Relaxed structures from a DFT study of Cu substituting for Al at the Σ3 (112)[1-10] symmetric tilt grain boundary in L12 Al3Sc

They can include metastable forms and reference structures, such as a clean host or a free molecule. Learned potentials proposed many of the starting structures, and made any amorphous part.

A periodic cell (Al179CuSc60), relaxed in r2SCAN with the first 40 atoms held:
240
Lattice="11.5587 7.0782 0 -11.5587 7.0782 0 0 0 25.6101" pbc="T T T"
Sc 0 2.244 0.125
Sc 0 9.322 0.125
Al -7.167 4.613 0.354
Al -4.392 4.613 0.354
Al 4.392 4.613 0.354
Al 7.167 4.613 0.354
Al -1.486 4.699 0.416
Al 1.485 4.699 0.416
Al -1.486 11.777 0.416
Al 1.485 11.777 0.416
Sc -2.957 2.21 0.86
Sc 2.957 2.21 0.86
Al -5.78 9.195 0.866
Al 5.779 9.195 0.866
Sc -2.957 9.288 0.86
Sc 2.957 9.288 0.86
Al -10.169 7.025 1.826
Al -1.39 7.025 1.826
Al 1.39 7.025 1.826
Al 10.169 7.025 1.826
Al -7.186 6.944 1.862
Al -4.374 6.944 1.862
Al 4.373 6.943 1.862
Al 7.185 6.943 1.862
Al -5.78 4.835 23.697
Sc -2.883 4.805 23.654
Sc 2.883 4.805 23.654
Al 5.779 4.835 23.697
Sc -2.883 11.883 23.654
Sc 2.883 11.883 23.654
Al 0 4.733 23.753
Al 0 11.811 23.753
Al -9.997 7.127 24.718
Al -1.562 7.127 24.718
Al 1.562 7.127 24.718
Al 9.997 7.127 24.718
Al -7.208 7.172 24.718
Al -4.351 7.172 24.718
Al 4.351 7.172 24.718
Al 7.208 7.172 24.718
Al -2.899 4.566 2.747
Al 2.902 4.566 2.747
Al -2.899 11.646 2.748
Al 2.902 11.645 2.747
Sc -5.779 4.558 2.779
Sc 0.001 4.612 2.779
Sc 5.78 4.558 2.779
Sc 0.001 11.69 2.78
Al -1.423 2.216 3.417
Al 1.424 2.217 3.419
Al -1.423 9.292 3.414
Al 1.424 9.294 3.415
Al -7.225 9.274 3.477
Al -4.336 9.274 3.475
Al 4.337 9.273 3.474
Al 7.226 9.275 3.478
Sc -8.674 6.959 4.363
Al -5.778 6.952 4.358
Sc -2.882 6.958 4.361
Al 0.001 6.973 4.357
Sc 2.885 6.957 4.36
Al 5.779 6.952 4.359
Sc 8.677 6.961 4.364
Al 0.002 14.056 4.357
Al -7.223 4.602 5.232
Al -4.328 4.599 5.233
Al -1.444 4.611 5.23
Al 1.448 4.609 5.228
Al 4.332 4.599 5.235
Al 7.227 4.602 5.231
Al -1.441 11.694 5.228
Al 1.446 11.693 5.227
Al -2.874 2.243 6.005
Al 2.877 2.244 6.005
Sc 0.001 2.25 5.987
Sc -5.777 9.302 6.002
Al -2.879 9.319 5.99
Sc 0.001 9.324 5.981
Al 2.882 9.321 5.99
Sc 5.779 9.302 6.002
Al -7.227 6.938 6.863
Al -4.321 6.936 6.867
Al -1.437 6.949 6.88
Al 1.441 6.948 6.88
Al 4.324 6.935 6.867
Al 7.23 6.938 6.863
Al -10.119 6.963 6.883
Al 10.123 6.965 6.884
Al 0.002 4.607 7.747
Al -5.777 4.575 7.757
Sc -2.883 4.588 7.788
Sc 2.888 4.588 7.788
Al 5.781 4.574 7.758
Sc -2.89 11.673 7.768
Al 0.002 11.684 7.756
Sc 2.894 11.673 7.768
Al -1.392 2.247 8.544
Al 1.397 2.248 8.544
Al -7.224 9.279 8.468
Al -4.322 9.277 8.473
Al -1.428 9.302 8.481
Al 1.432 9.303 8.481
Al 4.324 9.277 8.471
Al 7.227 9.28 8.469
Sc -5.776 6.933 9.341
Sc 5.777 6.934 9.341
Al -8.658 6.941 9.381
Al -2.892 6.922 9.406
Al 2.896 6.921 9.406
Al 8.661 6.942 9.381
Sc 0.002 6.95 9.42
Sc 0.001 14.049 9.417
Al -1.437 4.602 10.428
Al 1.444 4.603 10.429
Al -1.495 11.771 10.379
Al 1.499 11.772 10.381
Al -7.196 4.648 10.483
Al 4.35 4.65 10.509
Al 7.2 4.649 10.483
Al -4.346 4.651 10.507
Sc -2.922 2.242 10.841
Sc 2.925 2.241 10.842
Sc -2.876 9.34 10.847
Sc 2.879 9.339 10.848
Cu 0.002 2.359 10.935
Al -5.765 9.311 10.888
Al 5.768 9.31 10.889
Al 0.001 9.409 10.947
Al -7.21 6.973 11.914
Al -4.353 6.981 11.919
Al -1.567 7.014 11.915
Al 1.569 7.015 11.916
Al 4.354 6.982 11.92
Al 7.21 6.971 11.913
Al -10.03 7.059 11.899
Al 10.029 7.056 11.898
Sc 0.001 11.913 12.928
Sc 0.001 4.888 13.018
Al -1.42 2.404 13.126
Al 1.424 2.404 13.128
Al -7.163 9.542 13.149
Al 7.165 9.542 13.149
Al -4.385 9.543 13.157
Al -1.482 9.457 13.217
Al 1.485 9.458 13.218
Al 4.387 9.544 13.157
Sc -2.958 4.866 13.654
Sc 2.957 4.865 13.655
Al -5.781 4.966 13.66
Al 5.78 4.965 13.658
Sc -2.954 11.95 13.66
Sc 2.953 11.95 13.661
Al -1.391 7.142 14.636
Al 1.393 7.142 14.636
Al -10.166 7.155 14.607
Al 10.166 7.157 14.606
Al -7.182 7.217 14.66
Al -4.373 7.216 14.665
Al 4.375 7.216 14.665
Al 7.183 7.216 14.66
Al -2.886 2.505 15.506
Al 2.886 2.504 15.507
Al -2.9 9.59 15.546
Al 2.899 9.59 15.548
Sc 0 2.475 15.554
Sc -5.781 9.601 15.575
Sc 0 9.552 15.583
Sc 5.782 9.601 15.575
Al -1.421 4.865 16.204
Al 1.422 4.866 16.203
Al -1.42 11.95 16.203
Al 1.42 11.951 16.203
Al -7.223 4.884 16.271
Al -4.33 4.879 16.27
Al 4.33 4.878 16.271
Al 7.223 4.884 16.27
Al -0.001 0.106 17.14
Sc -8.678 7.199 17.148
Sc 8.677 7.2 17.147
Al -5.781 7.2 17.154
Sc -2.886 7.197 17.161
Al -0.001 7.181 17.154
Sc 2.885 7.196 17.163
Al 5.782 7.2 17.154
Al -1.446 2.468 18.009
Al 1.444 2.467 18.01
Al -1.446 9.543 18.026
Al 1.444 9.542 18.026
Al -7.234 9.552 18.02
Al -4.335 9.552 18.029
Al 4.333 9.552 18.027
Al 7.231 9.552 18.022
Sc -5.778 4.847 18.799
Al -2.881 4.83 18.789
Sc 0 4.828 18.778
Al 2.88 4.831 18.788
Sc 5.777 4.846 18.799
Al -2.882 11.909 18.787
Sc 0 11.908 18.775
Al 2.881 11.911 18.786
Al -10.121 7.196 19.666
Al -7.233 7.209 19.658
Al -4.329 7.209 19.662
Al -1.439 7.196 19.672
Al 1.438 7.195 19.673
Al 4.328 7.208 19.662
Al 7.232 7.209 19.658
Al 10.119 7.198 19.665
Al -0.001 2.465 20.544
Sc -2.893 2.474 20.563
Sc 2.89 2.474 20.563
Al -0.001 9.544 20.552
Al -5.782 9.569 20.551
Sc -2.895 9.552 20.567
Sc 2.894 9.552 20.567
Al 5.78 9.569 20.551
Al -1.432 4.838 21.282
Al 1.431 4.838 21.282
Al -7.229 4.864 21.274
Al -4.329 4.862 21.274
Al 4.329 4.862 21.275
Al 7.229 4.864 21.272
Al -1.433 11.917 21.28
Al 1.431 11.918 21.28
Sc -5.779 7.21 22.139
Sc 5.78 7.21 22.138
Sc 0 0.101 22.206
Al -8.657 7.205 22.187
Al -2.903 7.205 22.188
Sc 0 7.178 22.211
Al 2.902 7.205 22.189
Al 8.656 7.205 22.186
Al -1.494 2.385 23.175
Al 1.492 2.385 23.175
Al -1.495 9.463 23.178
Al 1.492 9.463 23.177
Al -7.201 9.495 23.285
Al -4.361 9.496 23.286
Al 4.358 9.495 23.288
Al 7.198 9.497 23.283

A periodic cell (Al179CuSc60), relaxed in r2SCAN with the first 40 atoms held:
240
Lattice="11.5587 7.0782 0 -11.5587 7.0782 0 0 0 25.6101" pbc="T T T"
Sc 0 2.244 0.125
Sc 0 9.322 0.125
Al -7.167 4.613 0.354
Al -4.392 4.613 0.354
Al 4.392 4.613 0.354
Al 7.167 4.613 0.354
Al -1.486 4.699 0.416
Al 1.485 4.699 0.416
Al -1.486 11.777 0.416
Al 1.485 11.777 0.416
Sc -2.957 2.21 0.86
Sc 2.957 2.21 0.86
Al -5.78 9.195 0.866
Al 5.779 9.195 0.866
Sc -2.957 9.288 0.86
Sc 2.957 9.288 0.86
Al -10.169 7.025 1.826
Al -1.39 7.025 1.826
Al 1.39 7.025 1.826
Al 10.169 7.025 1.826
Al -7.186 6.944 1.862
Al -4.374 6.944 1.862
Al 4.373 6.943 1.862
Al 7.185 6.943 1.862
Al -5.78 4.835 23.697
Sc -2.883 4.805 23.654
Sc 2.883 4.805 23.654
Al 5.779 4.835 23.697
Sc -2.883 11.883 23.654
Sc 2.883 11.883 23.654
Al 0 4.733 23.753
Al 0 11.811 23.753
Al -9.997 7.127 24.718
Al -1.562 7.127 24.718
Al 1.562 7.127 24.718
Al 9.997 7.127 24.718
Al -7.208 7.172 24.718
Al -4.351 7.172 24.718
Al 4.351 7.172 24.718
Al 7.208 7.172 24.718
Al -2.9 4.569 2.747
Al 2.901 4.568 2.746
Al -2.9 11.646 2.747
Al 2.902 11.647 2.747
Sc -5.779 4.56 2.78
Sc 0.001 4.613 2.78
Sc 5.779 4.559 2.779
Sc 0.001 11.691 2.78
Al -1.423 2.216 3.413
Al 1.424 2.217 3.414
Al -1.423 9.294 3.413
Al 1.423 9.296 3.413
Al -7.223 9.274 3.475
Al -4.336 9.275 3.476
Al 4.336 9.275 3.473
Al 7.224 9.276 3.475
Sc -8.673 6.96 4.363
Al -5.779 6.956 4.361
Sc -2.884 6.961 4.363
Al 0 6.977 4.354
Sc 2.884 6.96 4.359
Al 5.78 6.957 4.357
Sc 8.676 6.961 4.36
Al 0.002 14.055 4.355
Al -7.224 4.605 5.235
Al -4.332 4.606 5.233
Al -1.443 4.615 5.226
Al 1.446 4.614 5.225
Al 4.334 4.604 5.232
Al 7.228 4.604 5.23
Al -1.443 11.693 5.227
Al 1.447 11.693 5.227
Al -2.88 2.246 5.99
Sc 0.002 2.25 5.982
Al 2.884 2.247 5.995
Sc -5.78 9.307 6.006
Al -2.882 9.323 5.994
Sc 0 9.328 5.98
Al 2.882 9.326 5.991
Sc 5.78 9.308 6.003
Al -7.229 6.944 6.874
Al -4.328 6.945 6.872
Al 4.328 6.945 6.862
Al 7.233 6.945 6.862
Al -10.116 6.958 6.878
Al -1.438 6.957 6.874
Al 1.44 6.957 6.872
Al 10.122 6.959 6.874
Al -5.778 4.584 7.763
Sc -2.892 4.599 7.772
Al 0.002 4.607 7.753
Sc 2.895 4.599 7.768
Al 5.779 4.581 7.757
Sc -2.893 11.678 7.77
Al 0.002 11.687 7.753
Sc 2.895 11.679 7.775
Al -1.428 2.234 8.482
Al 1.438 2.235 8.491
Al -7.228 9.288 8.488
Al -4.335 9.289 8.483
Al -1.433 9.311 8.483
Al 1.432 9.313 8.482
Al 4.33 9.288 8.473
Al 7.23 9.288 8.474
Sc 5.781 6.94 9.338
Al -8.649 6.939 9.412
Sc -5.781 6.942 9.361
Al -2.903 6.945 9.393
Al 2.905 6.942 9.388
Al 8.657 6.944 9.389
Sc 0.002 6.97 9.409
Sc 0.003 14.05 9.411
Al -1.493 4.687 10.381
Al 1.499 4.684 10.382
Al -1.492 11.765 10.378
Al 1.496 11.764 10.384
Al 4.362 4.65 10.482
Al -7.202 4.662 10.525
Al -4.36 4.655 10.507
Al 7.198 4.656 10.491
Sc -2.885 2.265 10.848
Sc 2.89 2.26 10.872
Al -5.792 9.318 10.922
Sc -2.887 9.346 10.853
Sc 2.884 9.34 10.851
Al 5.778 9.309 10.89
Al -0.002 9.413 10.948
Al -0.002 2.337 10.95
Al -10.002 7.023 11.919
Al -4.342 6.985 11.919
Al -1.556 7.025 11.915
Al 1.564 7.02 11.915
Al 4.357 6.971 11.918
Al 7.206 6.979 11.919
Al 10 7.026 11.916
Al -7.191 6.958 12.018
Sc 0.001 4.831 12.938
Sc 0.001 11.906 12.932
Al -1.489 2.379 13.221
Al 1.467 2.374 13.224
Al -7.184 9.392 13.234
Al 1.483 9.441 13.219
Al -4.391 9.547 13.169
Al -1.486 9.455 13.219
Al 4.395 9.55 13.153
Al 7.156 9.562 13.152
Sc 2.936 11.93 13.646
Sc 2.972 4.832 13.653
Sc -2.974 4.882 13.669
Al -5.817 5.018 13.69
Al 5.785 4.95 13.67
Sc -2.954 11.948 13.669
Al -10.095 7.143 14.637
Al -1.397 7.136 14.629
Al 1.386 7.116 14.626
Al 10.198 7.131 14.628
Cu -7.161 7.169 14.71
Al -4.47 7.228 14.656
Al 4.374 7.215 14.659
Al 7.19 7.223 14.663
Al 2.924 2.449 15.538
Al -2.906 2.516 15.545
Al -2.901 9.591 15.546
Al 2.902 9.597 15.546
Sc 0 2.461 15.584
Sc 0.002 9.544 15.58
Sc -5.764 9.632 15.595
Sc 5.776 9.614 15.576
Al 1.432 4.846 16.203
Al -7.216 4.937 16.227
Al -1.422 4.863 16.206
Al -1.421 11.938 16.216
Al 1.427 11.947 16.206
Al -4.337 4.883 16.277
Al 4.334 4.879 16.273
Al 7.23 4.894 16.279
Al -5.808 7.2 17.105
Sc -2.897 7.196 17.145
Al -0.002 7.171 17.146
Al 0.007 0.095 17.151
Sc -8.677 7.194 17.176
Sc 2.883 7.193 17.155
Al 5.781 7.202 17.152
Sc 8.681 7.2 17.156
Al -1.445 2.463 18.025
Al 1.448 2.457 18.025
Al -1.447 9.538 18.022
Al 1.442 9.536 18.025
Al -7.228 9.55 18.027
Al -4.334 9.55 18.032
Al 4.332 9.554 18.024
Al 7.223 9.553 18.029
Sc -5.781 4.848 18.797
Al -2.882 4.831 18.788
Sc 0.003 4.821 18.774
Al 2.883 4.831 18.791
Sc 5.779 4.846 18.801
Al -2.88 11.909 18.791
Sc 0.003 11.901 18.779
Al 2.884 11.906 18.782
Al -10.12 7.191 19.676
Al -7.23 7.208 19.659
Al -4.33 7.208 19.652
Al -1.442 7.192 19.667
Al 1.438 7.191 19.669
Al 4.327 7.209 19.659
Al 7.233 7.209 19.662
Al 10.12 7.193 19.672
Sc -2.895 2.473 20.569
Al -0.001 2.463 20.552
Sc 2.894 2.472 20.567
Al -0.001 9.54 20.551
Al -5.779 9.571 20.555
Sc -2.895 9.55 20.566
Sc 2.892 9.551 20.563
Al 5.779 9.57 20.553
Al -1.433 4.837 21.28
Al 1.432 4.838 21.281
Al -7.228 4.862 21.274
Al -4.328 4.864 21.272
Al 4.33 4.863 21.276
Al 7.231 4.863 21.274
Al -1.432 11.914 21.283
Al 1.432 11.915 21.281
Sc -5.778 7.209 22.136
Sc 5.781 7.21 22.139
Sc 0 0.099 22.21
Al -8.655 7.205 22.189
Al -2.903 7.203 22.184
Sc 0 7.177 22.209
Al 2.902 7.205 22.187
Al 8.656 7.204 22.187
Al -1.494 2.384 23.177
Al 1.493 2.384 23.177
Al -1.495 9.461 23.176
Al 1.492 9.462 23.176
Al -7.2 9.495 23.288
Al -4.36 9.496 23.283
Al 4.357 9.494 23.286
Al 7.198 9.496 23.287

A periodic cell (Al179CuSc60), relaxed in r2SCAN with the first 40 atoms held:
240
Lattice="11.5587 7.0782 0 -11.5587 7.0782 0 0 0 25.6101" pbc="T T T"
Sc 0 2.244 0.125
Sc 0 9.322 0.125
Al -7.167 4.613 0.354
Al -4.392 4.613 0.354
Al 4.392 4.613 0.354
Al 7.167 4.613 0.354
Al -1.486 4.699 0.416
Al 1.485 4.699 0.416
Al -1.486 11.777 0.416
Al 1.485 11.777 0.416
Sc -2.957 2.21 0.86
Sc 2.957 2.21 0.86
Al -5.78 9.195 0.866
Al 5.779 9.195 0.866
Sc -2.957 9.288 0.86
Sc 2.957 9.288 0.86
Al -10.169 7.025 1.826
Al -1.39 7.025 1.826
Al 1.39 7.025 1.826
Al 10.169 7.025 1.826
Al -7.186 6.944 1.862
Al -4.374 6.944 1.862
Al 4.373 6.943 1.862
Al 7.185 6.943 1.862
Al -5.78 4.835 23.697
Sc -2.883 4.805 23.654
Sc 2.883 4.805 23.654
Al 5.779 4.835 23.697
Sc -2.883 11.883 23.654
Sc 2.883 11.883 23.654
Al 0 4.733 23.753
Al 0 11.811 23.753
Al -9.997 7.127 24.718
Al -1.562 7.127 24.718
Al 1.562 7.127 24.718
Al 9.997 7.127 24.718
Al -7.208 7.172 24.718
Al -4.351 7.172 24.718
Al 4.351 7.172 24.718
Al 7.208 7.172 24.718
Al -2.899 4.568 2.747
Al 2.901 4.568 2.748
Al -2.899 11.646 2.747
Al 2.902 11.646 2.746
Sc -5.779 4.559 2.779
Sc 0.001 4.613 2.781
Sc 5.78 4.558 2.778
Sc 0.002 11.691 2.78
Al -1.423 2.216 3.413
Al 1.424 2.218 3.414
Al -1.421 9.293 3.413
Al 1.424 9.295 3.415
Al -7.223 9.275 3.474
Al -4.334 9.275 3.475
Al 4.335 9.274 3.475
Al 7.224 9.276 3.475
Sc -8.674 6.959 4.361
Al -5.779 6.954 4.358
Sc -2.882 6.959 4.362
Al 0.003 6.975 4.358
Sc 2.886 6.959 4.367
Al 5.78 6.954 4.357
Sc 8.677 6.961 4.36
Al 0.001 14.055 4.354
Al -7.224 4.603 5.233
Al -4.33 4.602 5.231
Al -1.442 4.616 5.229
Al 1.448 4.615 5.23
Al 4.335 4.603 5.236
Al 7.227 4.604 5.232
Al -1.442 11.693 5.226
Al 1.447 11.692 5.226
Al -2.881 2.246 5.991
Al 2.883 2.249 5.992
Sc 0.001 2.251 5.981
Sc -5.776 9.304 6.001
Al -2.877 9.323 5.99
Sc 0.003 9.326 5.982
Al 2.884 9.326 5.994
Sc 5.779 9.304 6.005
Al -7.231 6.944 6.866
Al -4.325 6.942 6.866
Al 4.33 6.94 6.875
Al 7.234 6.944 6.861
Al -10.118 6.958 6.875
Al -1.434 6.956 6.878
Al 1.444 6.954 6.885
Al 10.121 6.959 6.873
Al -5.78 4.579 7.756
Sc -2.895 4.598 7.776
Al 0.004 4.614 7.756
Sc 2.904 4.602 7.79
Al 5.784 4.575 7.76
Sc -2.891 11.678 7.772
Al 0.002 11.689 7.753
Sc 2.897 11.678 7.775
Al -1.433 2.237 8.482
Al 1.436 2.24 8.484
Al -7.229 9.283 8.468
Al -4.324 9.283 8.47
Al -1.427 9.311 8.482
Al 1.436 9.314 8.486
Al 4.329 9.286 8.479
Al 7.222 9.288 8.481
Sc -5.778 6.936 9.344
Sc 5.785 6.934 9.327
Al -2.899 6.944 9.393
Al 2.937 6.935 9.445
Al 8.65 6.943 9.394
Al -8.656 6.951 9.393
Sc 0.015 6.977 9.425
Sc -0.006 14.057 9.411
Al -1.493 4.693 10.386
Al 1.488 4.694 10.377
Al -1.492 11.769 10.381
Al 1.493 11.78 10.382
Al -4.364 4.646 10.511
Al -7.195 4.652 10.507
Al 7.2 4.664 10.501
Al 4.346 4.78 10.716
Sc 2.89 2.292 10.847
Sc -2.884 9.35 10.844
Sc -2.887 2.262 10.851
Al -0.001 2.344 10.949
Al -5.783 9.336 10.879
Al 5.756 9.252 10.906
Sc 2.872 9.361 10.853
Al 0 9.42 10.952
Al -10.002 7.039 11.913
Al -7.207 6.994 11.917
Al -4.355 6.988 11.917
Al -1.563 7.032 11.917
Al 1.688 7.005 11.938
Al 7.122 6.989 11.923
Al 9.97 7.024 11.918
Cu 4.35 7.065 11.918
Sc 0.008 4.844 12.928
Sc -0.001 11.916 12.932
Al 4.385 9.497 13.145
Al -7.164 9.562 13.147
Al -4.398 9.56 13.147
Al -1.485 2.382 13.217
Al 1.485 2.377 13.218
Al -1.488 9.462 13.217
Al 1.471 9.451 13.219
Al 7.168 9.562 13.155
Al 5.756 5.027 13.566
Sc -2.955 4.876 13.665
Sc 2.939 4.86 13.676
Al -5.778 4.96 13.655
Sc 2.96 11.939 13.65
Sc -2.963 11.957 13.662
Al -10.169 7.132 14.626
Al -1.391 7.139 14.63
Al 1.384 7.133 14.635
Al 10.172 7.139 14.629
Al 4.365 7.213 14.577
Al -7.184 7.219 14.658
Al -4.377 7.222 14.661
Al 7.189 7.228 14.664
Al -2.9 2.517 15.546
Al 2.902 2.511 15.548
Al -2.907 9.596 15.543
Al 2.901 9.586 15.538
Sc 0.003 2.47 15.58
Sc -0.004 9.544 15.582
Sc -5.781 9.614 15.568
Sc 5.776 9.6 15.574
Al -1.422 4.864 16.215
Al 1.424 4.862 16.219
Al -1.423 11.942 16.211
Al 1.423 11.939 16.204
Al -7.222 4.883 16.266
Al -4.338 4.886 16.27
Al 4.339 4.893 16.26
Al 7.22 4.89 16.267
Sc 2.887 7.196 17.147
Al 5.776 7.199 17.137
Al 0 0.101 17.151
Sc -8.675 7.195 17.157
Al -5.78 7.204 17.151
Sc -2.886 7.199 17.157
Al 0 7.178 17.155
Sc 8.674 7.198 17.156
Al -1.446 2.463 18.024
Al 1.444 2.462 18.026
Al -1.446 9.542 18.025
Al 1.445 9.538 18.023
Al -7.227 9.553 18.025
Al -4.336 9.553 18.027
Al 4.331 9.55 18.023
Al 7.222 9.551 18.028
Sc -5.781 4.847 18.799
Al -2.883 4.83 18.789
Sc -0.001 4.825 18.781
Al 2.882 4.831 18.785
Sc 5.779 4.849 18.797
Al -2.883 11.908 18.788
Sc 0.002 11.904 18.776
Al 2.882 11.908 18.786
Al -10.12 7.194 19.671
Al -7.232 7.209 19.66
Al -4.328 7.21 19.661
Al -1.44 7.196 19.671
Al 1.44 7.194 19.669
Al 4.326 7.208 19.658
Al 7.229 7.209 19.658
Al 10.119 7.195 19.67
Sc -2.895 2.474 20.566
Al -0.001 2.464 20.552
Sc 2.892 2.473 20.567
Al 0 9.543 20.55
Al -5.78 9.571 20.552
Sc -2.895 9.552 20.567
Sc 2.893 9.551 20.565
Al 5.778 9.57 20.552
Al -1.433 4.838 21.283
Al 1.432 4.839 21.281
Al -7.229 4.862 21.275
Al -4.329 4.863 21.274
Al 4.329 4.863 21.274
Al 7.229 4.864 21.273
Al -1.432 11.916 21.281
Al 1.431 11.917 21.281
Sc -5.779 7.211 22.139
Sc 5.779 7.21 22.138
Sc 0 0.1 22.21
Al -8.656 7.205 22.189
Al -2.903 7.205 22.188
Sc 0 7.178 22.208
Al 2.902 7.204 22.186
Al 8.655 7.205 22.187
Al -1.495 2.384 23.177
Al 1.493 2.384 23.178
Al -1.494 9.462 23.177
Al 1.493 9.462 23.177
Al -7.201 9.495 23.288
Al -4.36 9.496 23.287
Al 4.358 9.495 23.287
Al 7.198 9.496 23.286
